Relaxed crystal structures

SnSiO4 (I-42m), relaxed in r2SCAN+rVV10:
{"group": "I-42m", "cell": {"a": 4.424, "c": 6.974}, "sites": [["Sn", "2a", 0, 0, 0], ["Si", "2b", 0, 0, 0.5], ["O", "8i", 0.2177, 0.2177, 0.3715]]}

SnSiO4 (Cmcm), relaxed in r2SCAN+rVV10:
{"group": "Cmcm", "cell": {"a": 5.438, "b": 7.828, "c": 6.536}, "sites": [["Sn", "4a", 0, 0, 0], ["Si", "4c", 0, 0.3541, 0.25], ["O", "8f", 0, 0.2489, 0.0404], ["O", "8g", 0.2522, 0.4746, 0.25]]}

SnSiO4 (P21), relaxed in r2SCAN+rVV10:
{"group": "P2_1", "cell": {"a": 5.641, "b": 4.882, "c": 26.098, "beta": 88.6}, "sites": [["Sn", "2a", 0.2496, -0.0186, 0.0011], ["Sn", "2a", 0.5626, -0.0126, 0.1009], ["Sn", "2a", 0.0496, 0.4826, 0.1009], ["Sn", "2a", 0.8637, -0.0293, 0.2066], ["Sn", "2a", 0.3635, 0.5, 0.1982], ["Si", "2a", 0.3673, 0.0443, 0.2649], ["Si", "2a", 0.8377, 0.7249, 0.3362], ["Si", "2a", 0.1435, 0.2177, 0.361], ["Si", "2a", 0.4858, 0.5576, 0.4201], ["Si", "2a", 0.1657, 0.805, 0.503], ["O", "2a", 0.5413, 0.175, 0.0305], ["O", "2a", 0.0351, 0.2862, 0.0313], ["O", "2a", 0.2681, 0.7911, 0.0712], ["O", "2a", 0.7686, 0.6795, 0.0686], ["O", "2a", 0.8404, 0.1837, 0.1358], ["O", "2a", 0.3417, 0.2905, 0.1303], ["O", "2a", 0.5935, 0.7707, 0.1679], ["O", "2a", 0.0686, 0.682, 0.1704], ["O", "2a", 0.1464, 0.1892, 0.2315], ["O", "2a", 0.5811, 0.2144, 0.232], ["O", "2a", 0.3347, 0.7223, 0.2612], ["O", "2a", 0.8067, 0.822, 0.2775], ["O", "2a", 0.3647, 0.1651, 0.3211], ["O", "2a", 0.0048, 0.9309, 0.3691], ["O", "2a", 0.9605, 0.4269, 0.3359], ["O", "2a", 0.5841, 0.6982, 0.3674], ["O", "2a", 0.27, 0.3427, 0.4105], ["O", "2a", 0.3739, 0.7837, 0.4591], ["O", "2a", 0.71, 0.4045, 0.445], ["O", "2a", 0.0408, 0.5129, 0.5137]]}

SnSiO4 (P21), relaxed in r2SCAN+rVV10:
{"group": "P2_1", "cell": {"a": 5.729, "b": 4.797, "c": 31.763, "beta": 93.91}, "sites": [["Sn", "2a", 0.9229, 0.9791, 0.0421], ["Sn", "2a", 0.4213, 0.481, 0.0412], ["Sn", "2a", 0.2723, 0.9849, 0.125], ["Sn", "2a", 0.7609, 0.481, 0.1249], ["Sn", "2a", 0.6151, 0.9721, 0.212], ["Sn", "2a", 0.1112, 0.4976, 0.2049], ["Si", "2a", 0.1433, 0.0403, 0.261], ["Si", "2a", 0.6447, 0.7062, 0.317], ["Si", "2a", 0.9505, 0.2058, 0.339], ["Si", "2a", 0.327, 0.5215, 0.3853], ["Si", "2a", 0.4766, 1.0305, 0.4367], ["Si", "2a", 0.1566, 0.2545, 0.5064], ["O", "2a", 0.1232, 0.6762, 0.0157], ["O", "2a", 0.6247, 0.7843, 0.0162], ["O", "2a", 0.2218, 0.1767, 0.0671], ["O", "2a", 0.7172, 0.2816, 0.0675], ["O", "2a", 0.9708, 0.7844, 0.0998], ["O", "2a", 0.4696, 0.6809, 0.0985], ["O", "2a", 0.5614, 0.1863, 0.154], ["O", "2a", 0.0603, 0.2838, 0.1493], ["O", "2a", 0.3324, 0.7655, 0.1801], ["O", "2a", 0.8085, 0.6841, 0.182], ["O", "2a", 0.9115, 0.1847, 0.233], ["O", "2a", 0.3409, 0.2114, 0.2338], ["O", "2a", 0.1124, 0.7128, 0.2576], ["O", "2a", 0.5888, 0.8167, 0.2696], ["O", "2a", 0.1625, 0.1453, 0.3085], ["O", "2a", 0.8166, 0.9141, 0.3461], ["O", "2a", 0.7672, 0.4065, 0.3138], ["O", "2a", 0.4105, 0.653, 0.3419], ["O", "2a", 0.0742, 0.3642, 0.3795], ["O", "2a", 0.3092, 0.7805, 0.4177], ["O", "2a", 0.5102, 0.2816, 0.4032], ["O", "2a", 0.7287, 0.8976, 0.451], ["O", "2a", 0.3617, 0.1655, 0.4768], ["O", "2a", -0.0127, 0.4796, 0.4817]]}

SnSiO4 (C2), relaxed in r2SCAN+rVV10:
{"group": "C2", "cell": {"a": 6.751, "b": 6.754, "c": 42.681, "beta": 91.12}, "sites": [["Sn", "4c", 0.9482, 0.07, 0.2776], ["Sn", "4c", 0.9718, 0.5446, 0.3126], ["Sn", "4c", 0.9838, 0.049, 0.3512], ["Sn", "4c", 0.9871, 0.5491, 0.3878], ["Sn", "4c", 0.9905, 0.0491, 0.4255], ["Sn", "4c", 0.9953, 0.5487, 0.4626], ["Sn", "2b", 0, 0.0488, 0.5], ["Si", "2a", 0, 0.3235, 0], ["Si", "4c", 0.6846, 0.5033, 0.0394], ["Si", "4c", 0.0088, 0.684, 0.0787], ["Si", "4c", 0.3349, 0.5052, 0.1181], ["Si", "4c", 0.0229, 0.3218, 0.1576], ["Si", "4c", 0.7133, 0.506, 0.1976], ["Si", "4c", 0.0556, 0.6702, 0.2379], ["O", "4c", 0.0477, 0.1921, 0.0309], ["O", "4c", 0.8124, 0.4597, 0.0085], ["O", "4c", 0.8219, 0.5442, 0.0701], ["O", "4c", 0.5463, 0.3171, 0.048], ["O", "4c", 0.9655, 0.8131, 0.1097], ["O", "4c", 0.2015, 0.5518, 0.0871], ["O", "4c", 0.2023, 0.4679, 0.1487], ["O", "4c", 0.4802, 0.6873, 0.1269], ["O", "4c", 0.0812, 0.1969, 0.1886], ["O", "4c", 0.8269, 0.4457, 0.166], ["O", "4c", 0.8624, 0.5475, 0.2266], ["O", "4c", 0.5686, 0.3376, 0.2107], ["O", "4c", 1.0011, 0.7682, 0.2728], ["O", "4c", 0.2646, 0.5573, 0.2411], ["O", "4c", 0.9834, 0.3571, 0.2774], ["O", "4c", 0.1683, 0.0531, 0.3127], ["O", "4c", 0.7765, 0.0476, 0.3152], ["O", "4c", 0.9768, 0.3542, 0.351], ["O", "4c", 0.9795, 0.7424, 0.3498], ["O", "4c", 0.1811, 0.0488, 0.3882], ["O", "4c", 0.7922, 0.0471, 0.3882], ["O", "4c", 0.9906, 0.3547, 0.4253], ["O", "4c", 0.9914, 0.7431, 0.4252], ["O", "4c", 0.1897, 0.0489, 0.4627], ["O", "4c", 0.801, 0.0486, 0.4627], ["O", "2b", 0, 0.3545, 0.5], ["O", "2b", 0, 0.743, 0.5]]}

SnSiO4 (P2), relaxed in r2SCAN+rVV10:
{"group": "P2", "cell": {"a": 6.436, "b": 21.142, "c": 6.658, "beta": 90.34}, "sites": [["Sn", "1a", 0, 0.997, 0], ["Sn", "1c", 0.5, -0.0016, 0], ["Sn", "2e", 0.2517, 0.9917, 0.5062], ["Sn", "1b", 0, 0.8355, 0.5], ["Sn", "1d", 0.5, 0.8335, 0.5], ["Sn", "2e", 0.2477, 0.8394, -0.0004], ["Sn", "1a", 0, 0.6728, 0], ["Sn", "1c", 0.5, 0.6917, 0], ["Sn", "2e", 0.252, 0.6764, 0.4931], ["Si", "2e", 0.7501, 0.1178, 0.2532], ["Si", "1b", 0, 0.2019, 0.5], ["Si", "1c", 0.5, 0.2062, 0], ["Si", "2e", 0.2447, 0.2914, 0.2542], ["Si", "1d", 0.5, 0.3806, 0.5], ["Si", "1a", 0, 0.3788, 0], ["Si", "2e", 0.7508, 0.467, 0.2405], ["Si", "1b", 0, 0.5465, 0.5], ["Si", "1c", 0.5, 0.5601, 0], ["O", "2e", 0.761, 0.0643, 0.0582], ["O", "2e", 0.7206, 0.0833, 0.4639], ["O", "2e", 0.9527, 0.1623, 0.2923], ["O", "2e", 0.5562, 0.1615, 0.1897], ["O", "2e", 0.1957, 0.2467, 0.4455], ["O", "2e", 0.6961, 0.2492, 0.9399], ["O", "2e", 0.4375, 0.3366, 0.3112], ["O", "2e", 0.0471, 0.3348, 0.1941], ["O", "2e", 0.6908, 0.4248, 0.4331], ["O", "2e", 0.2008, 0.4224, 0.9514], ["O", "2e", 0.9632, 0.504, 0.298], ["O", "2e", 0.5597, 0.5148, 0.186], ["O", "2e", 0.2155, 0.585, 0.4727], ["O", "2e", 0.6986, 0.6129, 0.9831], ["O", "2e", 0.0107, 0.9925, 0.304], ["O", "2e", 0.488, 0.9886, 0.2991], ["O", "2e", 0.2509, 0.937, -0.0059], ["O", "2e", 0.2523, 0.8957, 0.5063], ["O", "2e", 0.0011, 0.8403, 0.1939], ["O", "2e", 0.5002, 0.8348, 0.1917], ["O", "2e", 0.2461, 0.7739, 0.4961], ["O", "2e", 0.2356, 0.7414, 0.0041], ["O", "2e", -0.0073, 0.6803, 0.2967], ["O", "2e", 0.5056, 0.6833, 0.3061]]}

SnSiO4 (P-421m), relaxed in r2SCAN+rVV10:
{"group": "P-42_1m", "cell": {"a": 4.45, "c": 5.91}, "sites": [["Sn", "2c", 0, 0.5, 0.1343], ["Si", "2c", 0, 0.5, 0.6135], ["O", "4e", 0.3182, 0.8182, 0.1538], ["O", "4e", 0.2959, 0.7959, 0.5986]]}

SnSiO4 (Pnma), relaxed in r2SCAN+rVV10:
{"group": "Pnma", "cell": {"a": 8.99, "b": 6.611, "c": 4.771}, "sites": [["Sn", "4a", 0, 0, 0], ["Si", "4c", 0.1787, 0.25, 0.4742], ["O", "4c", 0.115, 0.25, 0.7997], ["O", "4c", 0.3623, 0.25, 0.425], ["O", "8d", 0.1251, 0.0431, 0.3307]]}

SnSiO4 (P21), relaxed in r2SCAN+rVV10:
{"group": "P2_1", "cell": {"a": 5.749, "b": 4.879, "c": 9.944, "beta": 87.77}, "sites": [["Sn", "2a", 0.9025, 0.971, 0.1395], ["Sn", "2a", 0.3977, 0.5026, 0.1244], ["Si", "2a", 0.3883, 0.0482, 0.3031], ["Si", "2a", 0.8692, 0.6504, 0.4542], ["O", "2a", 0.6367, 0.7636, 0.0427], ["O", "2a", 0.124, 0.6987, 0.0352], ["O", "2a", 0.1741, 0.1919, 0.2148], ["O", "2a", 0.6068, 0.2051, 0.2173], ["O", "2a", 0.3604, 0.7246, 0.2894], ["O", "2a", 0.8424, 0.7484, 0.3024], ["O", "2a", 0.3758, 0.1584, 0.4552], ["O", "2a", 0.0488, 0.835, 0.5367]]}

SnSiO4 (Pbcn), relaxed in r2SCAN+rVV10:
{"group": "Pbcn", "cell": {"a": 4.494, "b": 11.172, "c": 4.637}, "sites": [["Sn", "4c", 0, 0.1681, 0.25], ["Si", "4c", 0, 0.4351, 0.25], ["O", "8d", 0.2168, 0.4528, 0.5648], ["O", "8d", 0.22, 0.3207, 0.1019]]}

SnSiO4 (Pbcn), relaxed in r2SCAN:
{"group": "Pbcn", "cell": {"a": 4.507, "b": 11.188, "c": 4.644}, "sites": [["Sn", "4c", 0, 0.1681, 0.25], ["Si", "4c", 0, 0.4352, 0.25], ["O", "8d", 0.2163, 0.4527, 0.5649], ["O", "8d", 0.2193, 0.3208, 0.1015]]}
